Relaxed surfaces of Ag2Mn9Al5 (P4/mmm)

Miller indices refer to the conventional cell with roughly a = 3.9 Å, c = 14.8 Å. A slab's termination, or an adsorbate's site, needn't be the most stable one. Unless it was free, the lattice is the bulk crystal's, which may come from another functional.

A (001) slab (4 Ag, 10 Al and 18 Mn atoms, net moment 1 μB), relaxed in RPBE with the first 16 atoms held:
32
Lattice="3.9762 0 0 0 3.9762 0 0 0 41.5018" pbc="T T F"
Ag 0 0 5.995
Ag 1.988 1.988 5.989
Mn 1.988 0 8.049
Mn 0 1.988 8.049
Al 0 0 9.828
Al 1.988 1.988 9.827
Mn 1.988 0 11.568
Mn 0 1.988 11.568
Al 0 0 13.25
Mn 1.988 1.988 13.25
Mn 1.988 0 14.932
Mn 0 1.988 14.932
Al 0 0 16.672
Al 1.988 1.988 16.673
Mn 1.988 0 18.452
Mn 0 1.988 18.452
Ag 0 0 20.551
Ag 1.988 1.988 20.55
Mn 1.988 0 22.65
Mn 0 1.988 22.65
Al 0 0 24.43
Al 1.988 1.988 24.429
Mn 1.988 0 26.169
Mn 0 1.988 26.169
Al 0 0 27.855
Mn 1.988 1.988 27.854
Mn 1.988 0 29.538
Mn 0 1.988 29.538
Al 0 0 31.265
Al 1.988 1.988 31.259
Mn 1.988 0 33.053
Mn 0 1.988 33.053

A (001) slab with H added as an adsorbate (16 Ag, 40 Al, 1 H and 72 Mn atoms, net moment 3.1 μB), relaxed in RPBE with the first 64 atoms held:
129
Lattice="7.9524 0 0 0 7.9524 0 0 0 41.5018" pbc="T T F"
Ag 0 0 5.995
Ag 3.976 0 5.995
Ag 1.988 1.988 5.989
Ag 5.964 1.988 5.989
Ag 0 3.976 5.995
Ag 3.976 3.976 5.995
Ag 1.988 5.964 5.989
Ag 5.964 5.964 5.989
Mn 1.988 0 8.049
Mn 5.964 0 8.049
Mn 0 1.988 8.049
Mn 3.976 1.988 8.049
Mn 1.988 3.976 8.049
Mn 5.964 3.976 8.049
Mn 0 5.964 8.049
Mn 3.976 5.964 8.049
Al 0 0 9.828
Al 3.976 0 9.828
Al 1.988 1.988 9.827
Al 5.964 1.988 9.827
Al 0 3.976 9.828
Al 3.976 3.976 9.828
Al 1.988 5.964 9.827
Al 5.964 5.964 9.827
Mn 1.988 0 11.568
Mn 5.964 0 11.568
Mn 0 1.988 11.568
Mn 3.976 1.988 11.568
Mn 1.988 3.976 11.568
Mn 5.964 3.976 11.568
Mn 0 5.964 11.568
Mn 3.976 5.964 11.568
Al 0 0 13.25
Al 3.976 0 13.25
Mn 1.988 1.988 13.25
Mn 5.964 1.988 13.25
Al 0 3.976 13.25
Al 3.976 3.976 13.25
Mn 1.988 5.964 13.25
Mn 5.964 5.964 13.25
Mn 1.988 0 14.932
Mn 5.964 0 14.932
Mn 0 1.988 14.932
Mn 3.976 1.988 14.932
Mn 1.988 3.976 14.932
Mn 5.964 3.976 14.932
Mn 0 5.964 14.932
Mn 3.976 5.964 14.932
Al 0 0 16.672
Al 3.976 0 16.672
Al 1.988 1.988 16.673
Al 5.964 1.988 16.673
Al 0 3.976 16.672
Al 3.976 3.976 16.672
Al 1.988 5.964 16.673
Al 5.964 5.964 16.673
Mn 1.988 0 18.452
Mn 5.964 0 18.452
Mn 0 1.988 18.452
Mn 3.976 1.988 18.452
Mn 1.988 3.976 18.452
Mn 5.964 3.976 18.452
Mn 0 5.964 18.452
Mn 3.976 5.964 18.452
Ag 1.988 1.988 20.55
Ag 5.964 1.988 20.55
Ag 1.988 5.964 20.55
Ag 5.964 5.964 20.55
Ag 0 0 20.551
Ag 3.976 0 20.551
Ag 0 3.976 20.551
Ag 3.976 3.976 20.551
Mn 5.963 0 22.649
Mn 0 5.963 22.649
Mn 1.988 0 22.65
Mn 0 1.988 22.65
Mn 3.975 1.987 22.651
Mn 1.987 3.975 22.651
Mn 5.964 3.975 22.65
Mn 3.975 5.964 22.65
Al 0 0 24.429
Al 3.975 -0.001 24.432
Al 1.987 1.987 24.431
Al 5.965 1.987 24.429
Al -0.001 3.975 24.432
Al 3.976 3.976 24.429
Al 1.987 5.965 24.429
Al 5.964 5.964 24.428
Mn 1.984 -0.001 26.174
Mn 5.966 0 26.171
Mn -0.001 1.984 26.174
Mn 3.976 1.988 26.169
Mn 1.988 3.976 26.169
Mn 5.963 3.976 26.168
Mn 0 5.966 26.171
Mn 3.976 5.963 26.168
Al 3.976 0 27.859
Mn 1.989 1.989 27.865
Mn 5.962 1.989 27.859
Al 0 3.976 27.859
Al 3.975 3.975 27.861
Mn 1.989 5.962 27.859
Mn 5.962 5.962 27.86
Al 7.949 7.949 27.87
Mn 5.963 3.976 29.547
Mn 3.976 5.963 29.547
Mn 3.988 1.99 29.551
Mn 7.948 1.993 29.555
Mn 1.99 3.988 29.551
Mn 7.951 5.953 29.554
Mn 1.993 7.948 29.555
Mn 5.953 7.951 29.554
Al 1.998 1.998 31.242
Al 5.973 1.992 31.286
Al 3.981 3.981 31.282
Al 7.951 3.97 31.289
Al 1.992 5.973 31.286
Al 5.959 5.959 31.278
Al 7.945 7.945 31.251
Al 3.97 7.951 31.289
Mn 1.947 0.049 33.039
Mn 0.049 1.947 33.039
Mn 5.963 0 33.059
Mn 3.974 1.988 33.063
Mn 1.988 3.974 33.063
Mn 5.965 3.976 33.081
Mn 0 5.963 33.059
Mn 3.976 5.965 33.081
H 1.044 1.044 34.179

A (001) slab with H added as an adsorbate (16 Ag, 40 Al, 1 H and 72 Mn atoms, net moment 3.5 μB), relaxed in RPBE with the first 64 atoms held:
129
Lattice="7.9524 0 0 0 7.9524 0 0 0 41.5018" pbc="T T F"
Ag 0 0 5.995
Ag 3.976 0 5.995
Ag 1.988 1.988 5.989
Ag 5.964 1.988 5.989
Ag 0 3.976 5.995
Ag 3.976 3.976 5.995
Ag 1.988 5.964 5.989
Ag 5.964 5.964 5.989
Mn 1.988 0 8.049
Mn 5.964 0 8.049
Mn 0 1.988 8.049
Mn 3.976 1.988 8.049
Mn 1.988 3.976 8.049
Mn 5.964 3.976 8.049
Mn 0 5.964 8.049
Mn 3.976 5.964 8.049
Al 0 0 9.828
Al 3.976 0 9.828
Al 1.988 1.988 9.827
Al 5.964 1.988 9.827
Al 0 3.976 9.828
Al 3.976 3.976 9.828
Al 1.988 5.964 9.827
Al 5.964 5.964 9.827
Mn 1.988 0 11.568
Mn 5.964 0 11.568
Mn 0 1.988 11.568
Mn 3.976 1.988 11.568
Mn 1.988 3.976 11.568
Mn 5.964 3.976 11.568
Mn 0 5.964 11.568
Mn 3.976 5.964 11.568
Al 0 0 13.25
Al 3.976 0 13.25
Mn 1.988 1.988 13.25
Mn 5.964 1.988 13.25
Al 0 3.976 13.25
Al 3.976 3.976 13.25
Mn 1.988 5.964 13.25
Mn 5.964 5.964 13.25
Mn 1.988 0 14.932
Mn 5.964 0 14.932
Mn 0 1.988 14.932
Mn 3.976 1.988 14.932
Mn 1.988 3.976 14.932
Mn 5.964 3.976 14.932
Mn 0 5.964 14.932
Mn 3.976 5.964 14.932
Al 0 0 16.672
Al 3.976 0 16.672
Al 1.988 1.988 16.673
Al 5.964 1.988 16.673
Al 0 3.976 16.672
Al 3.976 3.976 16.672
Al 1.988 5.964 16.673
Al 5.964 5.964 16.673
Mn 1.988 0 18.452
Mn 5.964 0 18.452
Mn 0 1.988 18.452
Mn 3.976 1.988 18.452
Mn 1.988 3.976 18.452
Mn 5.964 3.976 18.452
Mn 0 5.964 18.452
Mn 3.976 5.964 18.452
Ag 0 0 20.551
Ag 3.976 0 20.552
Ag 1.988 1.988 20.551
Ag 5.964 1.988 20.551
Ag 0 3.976 20.552
Ag 3.976 3.976 20.552
Ag 1.988 5.965 20.551
Ag 5.964 5.965 20.551
Mn 1.988 0 22.653
Mn 5.964 0 22.653
Mn 0 1.989 22.653
Mn 3.976 1.986 22.651
Mn 1.986 3.977 22.651
Mn 5.967 3.977 22.651
Mn 0 5.964 22.653
Mn 3.976 5.967 22.651
Al 0 0 24.431
Al 3.976 0 24.438
Al 1.987 1.987 24.433
Al 5.966 1.987 24.433
Al 0 3.976 24.438
Al 3.976 3.977 24.424
Al 1.987 5.966 24.433
Al 5.966 5.966 24.433
Mn 1.982 0 26.177
Mn 5.971 0 26.177
Mn 0 1.982 26.178
Mn 3.976 1.995 26.168
Mn 1.995 3.977 26.168
Mn 5.958 3.977 26.168
Mn 0 5.971 26.177
Mn 3.976 5.958 26.168
Al 3.976 0.001 27.847
Al 0 3.977 27.847
Al 0 0 27.88
Mn 1.993 1.994 27.859
Mn 5.959 1.994 27.859
Al 3.976 3.976 27.872
Mn 1.993 5.96 27.859
Mn 5.959 5.96 27.859
Mn 2.015 0.001 29.542
Mn 5.938 0.001 29.542
Mn 0 2.015 29.542
Mn 0 5.938 29.543
Mn 3.976 1.985 29.556
Mn 1.984 3.977 29.555
Mn 5.968 3.977 29.555
Mn 3.976 5.969 29.555
Al 0 0.002 31.165
Al 3.976 0.001 31.305
Al 1.99 1.991 31.277
Al 5.963 1.991 31.277
Al 0 3.977 31.305
Al 3.976 3.977 31.293
Al 1.99 5.963 31.276
Al 5.962 5.963 31.276
Mn 1.932 0 33.054
Mn 6.021 0 33.054
Mn 0 1.934 33.058
Mn 3.976 1.976 33.087
Mn 1.976 3.977 33.088
Mn 5.976 3.977 33.088
Mn 0 6.022 33.052
Mn 3.976 5.978 33.087
H 0 7.935 33.745

A (001) slab with N added as an adsorbate (16 Ag, 40 Al, 72 Mn and 1 N atoms, net moment 1.6 μB), relaxed in RPBE with the first 64 atoms held:
129
Lattice="7.9524 0 0 0 7.9524 0 0 0 41.5018" pbc="T T F"
Ag 0 0 5.995
Ag 3.976 0 5.995
Ag 1.988 1.988 5.989
Ag 5.964 1.988 5.989
Ag 0 3.976 5.995
Ag 3.976 3.976 5.995
Ag 1.988 5.964 5.989
Ag 5.964 5.964 5.989
Mn 1.988 0 8.049
Mn 5.964 0 8.049
Mn 0 1.988 8.049
Mn 3.976 1.988 8.049
Mn 1.988 3.976 8.049
Mn 5.964 3.976 8.049
Mn 0 5.964 8.049
Mn 3.976 5.964 8.049
Al 0 0 9.828
Al 3.976 0 9.828
Al 1.988 1.988 9.827
Al 5.964 1.988 9.827
Al 0 3.976 9.828
Al 3.976 3.976 9.828
Al 1.988 5.964 9.827
Al 5.964 5.964 9.827
Mn 1.988 0 11.568
Mn 5.964 0 11.568
Mn 0 1.988 11.568
Mn 3.976 1.988 11.568
Mn 1.988 3.976 11.568
Mn 5.964 3.976 11.568
Mn 0 5.964 11.568
Mn 3.976 5.964 11.568
Al 0 0 13.25
Al 3.976 0 13.25
Mn 1.988 1.988 13.25
Mn 5.964 1.988 13.25
Al 0 3.976 13.25
Al 3.976 3.976 13.25
Mn 1.988 5.964 13.25
Mn 5.964 5.964 13.25
Mn 1.988 0 14.932
Mn 5.964 0 14.932
Mn 0 1.988 14.932
Mn 3.976 1.988 14.932
Mn 1.988 3.976 14.932
Mn 5.964 3.976 14.932
Mn 0 5.964 14.932
Mn 3.976 5.964 14.932
Al 0 0 16.672
Al 3.976 0 16.672
Al 1.988 1.988 16.673
Al 5.964 1.988 16.673
Al 0 3.976 16.672
Al 3.976 3.976 16.672
Al 1.988 5.964 16.673
Al 5.964 5.964 16.673
Mn 1.988 0 18.452
Mn 5.964 0 18.452
Mn 0 1.988 18.452
Mn 3.976 1.988 18.452
Mn 1.988 3.976 18.452
Mn 5.964 3.976 18.452
Mn 0 5.964 18.452
Mn 3.976 5.964 18.452
Ag 3.976 0 20.55
Ag 0 3.976 20.55
Ag 0 0 20.551
Ag 1.988 1.988 20.551
Ag 5.964 1.988 20.551
Ag 3.976 3.976 20.551
Ag 1.988 5.964 20.551
Ag 5.964 5.964 20.551
Mn 3.976 1.988 22.65
Mn 1.988 3.976 22.65
Mn 5.965 3.976 22.65
Mn 3.976 5.965 22.65
Mn 1.989 0 22.65
Mn 5.963 0 22.65
Mn 0 1.989 22.65
Mn 0 5.963 22.65
Al 0 0 24.428
Al 3.976 0 24.434
Al 1.988 1.988 24.431
Al 5.965 1.988 24.431
Al 0 3.976 24.434
Al 3.976 3.976 24.429
Al 1.988 5.965 24.431
Al 5.965 5.965 24.431
Mn 1.985 0 26.174
Mn 5.967 0 26.174
Mn 0 1.985 26.174
Mn 3.976 1.99 26.173
Mn 1.99 3.976 26.173
Mn 5.962 3.976 26.173
Mn 0 5.967 26.174
Mn 3.976 5.962 26.173
Al 0 0 27.874
Al 3.976 0 27.86
Mn 1.99 1.99 27.874
Mn 5.962 1.99 27.874
Al 0 3.976 27.86
Al 3.976 3.976 27.874
Mn 1.99 5.962 27.874
Mn 5.962 5.962 27.874
Mn 2.006 0 29.549
Mn 5.946 0 29.549
Mn 0 2.006 29.549
Mn 0 5.946 29.549
Mn 3.976 1.992 29.568
Mn 1.992 3.976 29.568
Mn 5.961 3.976 29.568
Mn 3.976 5.961 29.568
Al 0 0 31.176
Al 3.976 0 31.313
Al 1.99 1.99 31.295
Al 5.963 1.99 31.295
Al 0 3.976 31.313
Al 3.976 3.976 31.328
Al 1.99 5.963 31.295
Al 5.963 5.963 31.295
Mn 1.934 0 33.052
Mn 6.019 0 33.052
Mn 0 1.934 33.052
Mn 3.976 1.953 33.118
Mn 1.953 3.976 33.118
Mn 5.999 3.976 33.118
Mn 0 6.019 33.052
Mn 3.976 5.999 33.118
N 0 0 33.432

A (001) slab (16 Ag, 40 Al and 72 Mn atoms, net moment 3.8 μB), relaxed in RPBE with the first 64 atoms held:
128
Lattice="7.9524 0 0 0 7.9524 0 0 0 41.5018" pbc="T T F"
Ag 0 0 5.995
Ag 3.976 0 5.995
Ag 1.988 1.988 5.989
Ag 5.964 1.988 5.989
Ag 0 3.976 5.995
Ag 3.976 3.976 5.995
Ag 1.988 5.964 5.989
Ag 5.964 5.964 5.989
Mn 1.988 0 8.049
Mn 5.964 0 8.049
Mn 0 1.988 8.049
Mn 3.976 1.988 8.049
Mn 1.988 3.976 8.049
Mn 5.964 3.976 8.049
Mn 0 5.964 8.049
Mn 3.976 5.964 8.049
Al 0 0 9.828
Al 3.976 0 9.828
Al 1.988 1.988 9.827
Al 5.964 1.988 9.827
Al 0 3.976 9.828
Al 3.976 3.976 9.828
Al 1.988 5.964 9.827
Al 5.964 5.964 9.827
Mn 1.988 0 11.568
Mn 5.964 0 11.568
Mn 0 1.988 11.568
Mn 3.976 1.988 11.568
Mn 1.988 3.976 11.568
Mn 5.964 3.976 11.568
Mn 0 5.964 11.568
Mn 3.976 5.964 11.568
Al 0 0 13.25
Al 3.976 0 13.25
Mn 1.988 1.988 13.25
Mn 5.964 1.988 13.25
Al 0 3.976 13.25
Al 3.976 3.976 13.25
Mn 1.988 5.964 13.25
Mn 5.964 5.964 13.25
Mn 1.988 0 14.932
Mn 5.964 0 14.932
Mn 0 1.988 14.932
Mn 3.976 1.988 14.932
Mn 1.988 3.976 14.932
Mn 5.964 3.976 14.932
Mn 0 5.964 14.932
Mn 3.976 5.964 14.932
Al 0 0 16.672
Al 3.976 0 16.672
Al 1.988 1.988 16.673
Al 5.964 1.988 16.673
Al 0 3.976 16.672
Al 3.976 3.976 16.672
Al 1.988 5.964 16.673
Al 5.964 5.964 16.673
Mn 1.988 0 18.452
Mn 5.964 0 18.452
Mn 0 1.988 18.452
Mn 3.976 1.988 18.452
Mn 1.988 3.976 18.452
Mn 5.964 3.976 18.452
Mn 0 5.964 18.452
Mn 3.976 5.964 18.452
Ag 1.988 1.988 20.55
Ag 5.964 1.988 20.55
Ag 3.976 3.976 20.55
Ag 1.988 5.964 20.55
Ag 5.964 5.964 20.55
Ag 0 0 20.55
Ag 3.976 0 20.551
Ag 0 3.976 20.551
Mn 1.988 0 22.65
Mn 5.964 0 22.65
Mn 0 1.988 22.65
Mn 3.976 1.988 22.649
Mn 1.988 3.976 22.649
Mn 5.964 3.976 22.649
Mn 0 5.964 22.65
Mn 3.976 5.964 22.649
Al 0 0 24.43
Al 3.976 0 24.43
Al 1.988 1.988 24.429
Al 5.964 1.988 24.429
Al 0 3.976 24.43
Al 3.976 3.976 24.43
Al 1.988 5.964 24.429
Al 5.964 5.964 24.429
Mn 1.988 0 26.171
Mn 5.964 0 26.171
Mn 0 1.988 26.171
Mn 3.976 1.988 26.172
Mn 1.988 3.976 26.172
Mn 5.964 3.976 26.172
Mn 0 5.964 26.171
Mn 3.976 5.964 26.172
Al 0 0 27.863
Al 3.976 0 27.863
Mn 1.988 1.988 27.863
Mn 5.965 1.988 27.863
Al 0 3.976 27.863
Al 3.976 3.976 27.862
Mn 1.988 5.965 27.863
Mn 5.965 5.965 27.863
Mn 1.989 0 29.553
Mn 5.963 0 29.553
Mn 0 1.989 29.553
Mn 3.976 1.988 29.551
Mn 1.988 3.976 29.551
Mn 5.964 3.976 29.551
Mn 0 5.963 29.553
Mn 3.976 5.964 29.551
Al 0 0 31.279
Al 3.976 0 31.28
Al 1.989 1.989 31.275
Al 5.964 1.989 31.275
Al 0 3.976 31.28
Al 3.976 3.976 31.28
Al 1.989 5.964 31.275
Al 5.964 5.964 31.275
Mn 1.987 0 33.065
Mn 5.965 0 33.065
Mn 0 1.987 33.065
Mn 3.976 1.988 33.069
Mn 1.988 3.976 33.069
Mn 5.964 3.976 33.069
Mn 0 5.965 33.065
Mn 3.976 5.964 33.069
